Relaxed crystal structures

Fe3Pd13 (Im-3m), relaxed in r2SCAN:
{"group": "Im-3m", "cell": {"a": 7.746}, "sites": [["Fe", "6b", 0, 0.5, 0.5], ["Pd", "2a", 0, 0, 0], ["Pd", "24h", 0, 0.2528, 0.2528]]}

ScIn (I41/amd), relaxed in r2SCAN:
{"group": "I4_1/amd", "origin": 1, "cell": {"a": 4.259, "c": 10.155}, "sites": [["Sc", "4a", 0, 0, 0], ["In", "4b", 0, 0, 0.5]]}
